Relaxed structures: Fm-3m Mg2Ge(110) on P213 RuSi(110)

3 cells of Mg2Ge(110) on 3 of RuSi(110), with [1-1-2] along [1-11]; the film is strained by +4.8% and +4.8% in the plane and −2.2% along its normal. The learned potential PET-MAD placed the film on the substrate, for up to three pairs of terminations. DFT then relaxed up to 6 Å on each side of the interface, with the rest of the substrate held and the rest of the film rigid, and the same atoms of each slab alone.

The interface (30 Ge, 60 Mg, 84 Ru and 84 Si atoms), relaxed in r2SCAN+rVV10:
258
Lattice="4.7012 6.6485 0 -9.4023 6.6485 0 0 0 57.6" pbc="T T F"
Si -1.858 3.233 6.988
Si -6.56 9.882 6.988
Si -1.858 9.882 6.988
Ru 0.525 2.634 7.511
Ru -4.176 9.282 7.511
Ru 0.525 9.282 7.511
Si -7.508 7.293 7.66
Si -2.806 7.293 7.66
Si 1.895 7.293 7.66
Ru -5.184 6.753 8.257
Ru -0.482 6.753 8.257
Ru 4.219 6.753 8.257
Ru -2.796 4.997 8.383
Ru 1.905 4.997 8.383
Ru -2.796 11.646 8.383
Si -5.087 4.452 8.924
Si -0.386 4.452 8.924
Si -5.087 11.101 8.924
Ru -1.781 2.418 9.198
Ru -6.482 9.067 9.198
Ru -1.781 9.067 9.198
Si 0.439 1.733 9.725
Si -4.262 8.382 9.725
Si 0.439 8.382 9.725
Si -6.613 6.608 10.174
Si -1.912 6.608 10.174
Si 2.789 6.608 10.174
Si -2.746 3.952 10.766
Si 1.956 3.952 10.766
Ru -4.156 5.855 10.769
Ru 0.545 5.855 10.769
Si -2.746 10.601 10.766
Ru -4.156 12.504 10.769
Ru -0.555 3.335 11.581
Ru -5.256 9.983 11.581
Ru -0.555 9.983 11.581
Ru -7.604 8.311 11.656
Ru -2.903 8.311 11.656
Ru 1.798 8.311 11.656
Si -0.413 1.078 12.429
Ru -6.487 5.785 12.429
Ru -1.786 5.785 12.429
Ru 2.915 5.785 12.429
Si -5.114 7.727 12.429
Si -0.413 7.727 12.429
Si -4.288 4.986 13.012
Si 0.413 4.986 13.012
Si -4.288 11.635 13.012
Si -1.938 3.324 13.507
Si -6.639 9.973 13.507
Si -1.938 9.973 13.507
Ru 0.565 2.526 14.091
Si -7.465 7.232 14.091
Si -2.763 7.232 14.091
Si 1.938 7.232 14.091
Ru -4.136 9.174 14.091
Ru 0.565 9.174 14.091
Ru -5.266 6.649 14.889
Ru -0.565 6.649 14.889
Ru 4.136 6.649 14.889
Ru -2.915 4.986 14.954
Ru 1.786 4.986 14.954
Ru -2.915 11.635 14.954
Ru -1.786 2.461 15.753
Si -5.114 4.403 15.753
Si -0.413 4.403 15.753
Ru -6.487 9.109 15.753
Ru -1.786 9.109 15.753
Si -5.114 11.051 15.753
Si 0.413 1.662 16.337
Si -4.288 8.311 16.337
Si 0.413 8.311 16.337
Si -6.639 6.649 16.831
Si -1.938 6.649 16.831
Si 2.763 6.649 16.831
Si -2.763 3.908 17.415
Si 1.938 3.908 17.415
Ru -4.136 5.85 17.415
Ru 0.565 5.85 17.415
Si -2.763 10.556 17.415
Ru -4.136 12.498 17.415
Ru -0.565 3.324 18.213
Ru -5.266 9.973 18.213
Ru -0.565 9.973 18.213
Ru -7.616 8.311 18.278
Ru -2.915 8.311 18.278
Ru 1.786 8.311 18.278
Si -0.413 1.078 19.077
Ru -6.487 5.785 19.077
Ru -1.786 5.785 19.077
Ru 2.915 5.785 19.077
Si -5.114 7.727 19.077
Si -0.413 7.727 19.077
Si -4.288 4.986 19.661
Si 0.413 4.986 19.661
Si -4.288 11.635 19.661
Si -1.938 3.324 20.155
Si -6.639 9.973 20.155
Si -1.938 9.973 20.155
Ru 0.565 2.526 20.739
Si -7.465 7.232 20.739
Si -2.763 7.232 20.739
Si 1.938 7.232 20.739
Ru -4.136 9.174 20.739
Ru 0.565 9.174 20.739
Ru -5.266 6.649 21.538
Ru -0.565 6.649 21.538
Ru 4.136 6.649 21.538
Ru -2.915 4.986 21.602
Ru 1.786 4.986 21.602
Ru -2.915 11.635 21.602
Ru -1.786 2.461 22.401
Si -5.114 4.403 22.401
Si -0.413 4.403 22.401
Ru -6.487 9.109 22.401
Ru -1.786 9.109 22.401
Si -5.114 11.051 22.401
Si 0.413 1.662 22.985
Si -4.288 8.311 22.985
Si 0.413 8.311 22.985
Si -6.639 6.649 23.48
Si -1.938 6.649 23.48
Si 2.763 6.649 23.48
Si -2.763 3.908 24.063
Si 1.938 3.908 24.063
Ru -4.136 5.85 24.063
Ru 0.565 5.85 24.063
Si -2.763 10.556 24.063
Ru -4.136 12.498 24.063
Ru -0.561 3.333 24.841
Ru -5.26 9.983 24.833
Ru -0.561 9.968 24.84
Ru -7.607 8.308 24.899
Ru -2.907 8.301 24.898
Ru 1.798 8.3 24.904
Si -0.398 1.063 25.736
Ru -6.49 5.779 25.712
Ru -1.806 5.764 25.718
Ru 2.906 5.775 25.718
Si -5.11 7.702 25.704
Si -0.401 7.681 25.726
Si -4.284 4.987 26.321
Si 0.463 5.042 26.349
Si -4.265 11.678 26.315
Si -1.942 3.312 26.78
Si -1.954 9.933 26.764
Si -6.573 9.993 26.804
Ru 0.612 2.611 27.29
Ru -4.153 9.146 27.305
Ru 0.575 9.159 27.318
Si -7.465 7.192 27.459
Si -2.747 7.178 27.501
Si 1.972 7.192 27.531
Ru 4.258 6.746 28.104
Ru -5.251 6.608 28.203
Ru -0.5 6.586 28.156
Ru -2.909 11.555 28.25
Ru -2.941 4.925 28.27
Ru 1.9 4.94 28.358
Si -5.246 4.307 28.818
Si -0.432 4.364 28.802
Si -5.138 11.125 28.866
Ru -1.858 9.02 28.984
Ru -6.462 9.052 29.027
Ru -1.723 2.463 29.059
Si 0.557 1.89 29.498
Si -4.191 8.252 29.546
Si 0.331 8.293 29.478
Mg -7.069 6.722 30.334
Ge -4.325 5.905 30.581
Mg 0.662 5.883 30.803
Mg 3.757 6.689 30.776
Mg -3.352 10.416 30.767
Ge 2.806 4.071 30.893
Mg -2.137 4.352 30.96
Ge 1.732 8.419 31.369
Mg -0.561 9.98 31.375
Mg -3.122 6.92 32.869
Mg 1.469 3.322 33.036
Ge -8.636 7.235 33.044
Ge -0.779 5.134 33.138
Mg -6.358 5.646 33.181
Mg -4.881 11.266 33.175
Mg -0.028 7.777 33.346
Ge -2.423 9.603 33.254
Mg -1.426 2.345 33.359
Mg -2.406 4.636 35.296
Ge -4.702 6.252 35.271
Mg -7.091 7.845 35.308
Ge -6.337 10.588 35.335
Mg 0.795 5.594 35.353
Mg 3.894 6.704 35.358
Ge 1.562 8.43 35.409
Mg -3.976 8.977 35.36
Mg -0.789 10.15 35.374
Mg -1.589 2.332 37.548
Mg 1.529 3.433 37.548
Ge -0.812 5.099 37.548
Mg -6.306 5.649 37.548
Mg -3.157 6.764 37.548
Ge -8.647 7.315 37.548
Mg -0.038 7.866 37.548
Ge -2.379 9.531 37.548
Mg -4.724 11.196 37.548
Mg -2.389 4.541 39.741
Mg 0.761 5.656 39.741
Ge -4.729 6.207 39.741
Mg 3.88 6.758 39.741
Mg -7.074 7.872 39.741
Ge 1.539 8.423 39.741
Mg -3.956 8.974 39.741
Mg -0.806 10.088 39.741
Ge -6.296 10.639 39.741
Mg -1.589 2.332 41.935
Mg 1.529 3.433 41.935
Ge -0.812 5.099 41.935
Mg -6.306 5.649 41.935
Mg -3.157 6.764 41.935
Ge -8.647 7.315 41.935
Mg -0.038 7.866 41.935
Ge -2.379 9.531 41.935
Mg -4.724 11.196 41.935
Mg -2.389 4.541 44.129
Mg 0.761 5.656 44.129
Ge -4.729 6.207 44.129
Mg 3.88 6.758 44.129
Mg -7.074 7.872 44.129
Ge 1.539 8.423 44.129
Mg -3.956 8.974 44.129
Mg -0.806 10.088 44.129
Ge -6.296 10.639 44.129
Mg -1.589 2.332 46.322
Mg 1.529 3.433 46.323
Ge -0.812 5.099 46.322
Mg -6.306 5.649 46.323
Mg -3.157 6.764 46.322
Ge -8.647 7.315 46.322
Mg -0.038 7.866 46.323
Ge -2.379 9.531 46.322
Mg -4.724 11.196 46.322
Mg -2.376 4.544 48.53
Mg 0.747 5.65 48.529
Mg 3.893 6.76 48.53
Mg -7.088 7.866 48.529
Mg -3.943 8.977 48.53
Mg -0.82 10.082 48.529
Ge -4.731 6.205 48.587
Ge 1.538 8.421 48.587
Ge -6.298 10.637 48.587
Mg -1.412 2.389 50.597
Mg 1.351 3.369 50.597
Mg -6.484 5.585 50.597
Mg -2.979 6.822 50.597
Mg -0.216 7.801 50.597
Mg -4.546 11.254 50.597
Ge -0.81 5.094 50.697
Ge -8.646 7.31 50.697
Ge -2.377 9.527 50.697

The strained slab of Fm-3m Mg2Ge(110) alone (30 Ge and 60 Mg atoms), relaxed in r2SCAN+rVV10:
90
Lattice="4.7012 6.6485 0 -9.4023 6.6485 0 0 0 33.6" pbc="T T F"
Ge -4.712 6.188 6.9
Ge 1.556 8.405 6.9
Ge -6.279 10.621 6.9
Mg -2.541 4.464 7.026
Mg 0.951 5.696 7.026
Mg 3.727 6.68 7.026
Mg -6.884 7.912 7.026
Mg -4.108 8.896 7.026
Mg -0.616 10.129 7.026
Ge -0.795 5.081 9.042
Ge -8.63 7.297 9.042
Ge -2.362 9.513 9.042
Mg -1.594 2.306 9.098
Mg 1.572 3.424 9.098
Mg -6.264 5.64 9.098
Mg -3.161 6.738 9.098
Mg 0.005 7.856 9.098
Mg -4.728 11.17 9.098
Mg -2.383 4.524 11.293
Mg 0.794 5.641 11.292
Ge -4.713 6.191 11.324
Mg 3.885 6.74 11.293
Mg -7.042 7.857 11.292
Ge 1.555 8.407 11.324
Mg -3.95 8.956 11.293
Mg -0.774 10.073 11.292
Ge -6.28 10.623 11.324
Mg -1.573 2.317 13.498
Mg 1.546 3.419 13.498
Ge -0.795 5.084 13.497
Mg -6.29 5.635 13.498
Mg -3.14 6.75 13.498
Ge -8.63 7.3 13.497
Mg -0.021 7.851 13.498
Ge -2.362 9.516 13.497
Mg -4.707 11.182 13.498
Mg -2.372 4.527 15.691
Mg 0.778 5.641 15.691
Ge -4.713 6.192 15.691
Mg 3.896 6.743 15.691
Mg -7.057 7.858 15.691
Ge 1.556 8.408 15.691
Mg -3.939 8.959 15.691
Mg -0.789 10.074 15.691
Ge -6.28 10.625 15.691
Mg -1.573 2.317 17.885
Mg 1.546 3.419 17.885
Ge -0.795 5.084 17.885
Mg -6.29 5.635 17.885
Mg -3.14 6.75 17.885
Ge -8.63 7.3 17.885
Mg -0.021 7.851 17.885
Ge -2.362 9.516 17.885
Mg -4.707 11.182 17.885
Mg -2.372 4.527 20.079
Mg 0.778 5.641 20.079
Ge -4.713 6.192 20.078
Mg 3.896 6.743 20.079
Mg -7.057 7.858 20.079
Ge 1.556 8.408 20.078
Mg -3.939 8.959 20.079
Mg -0.789 10.074 20.079
Ge -6.28 10.625 20.078
Mg -1.573 2.317 22.272
Mg 1.546 3.419 22.273
Ge -0.795 5.084 22.272
Mg -6.29 5.635 22.273
Mg -3.14 6.75 22.272
Ge -8.63 7.3 22.272
Mg -0.021 7.851 22.273
Ge -2.362 9.516 22.272
Mg -4.707 11.182 22.272
Mg -2.359 4.53 24.48
Mg 0.764 5.635 24.479
Ge -4.714 6.191 24.537
Mg 3.909 6.746 24.48
Mg -7.071 7.852 24.479
Ge 1.555 8.407 24.537
Mg -3.926 8.962 24.48
Mg -0.803 10.068 24.479
Ge -6.281 10.623 24.537
Mg -1.395 2.375 26.547
Mg 1.368 3.354 26.547
Mg -6.467 5.57 26.547
Mg -2.962 6.807 26.547
Mg -0.199 7.787 26.547
Mg -4.529 11.239 26.547
Ge -0.794 5.08 26.647
Ge -8.629 7.296 26.647
Ge -2.361 9.512 26.647
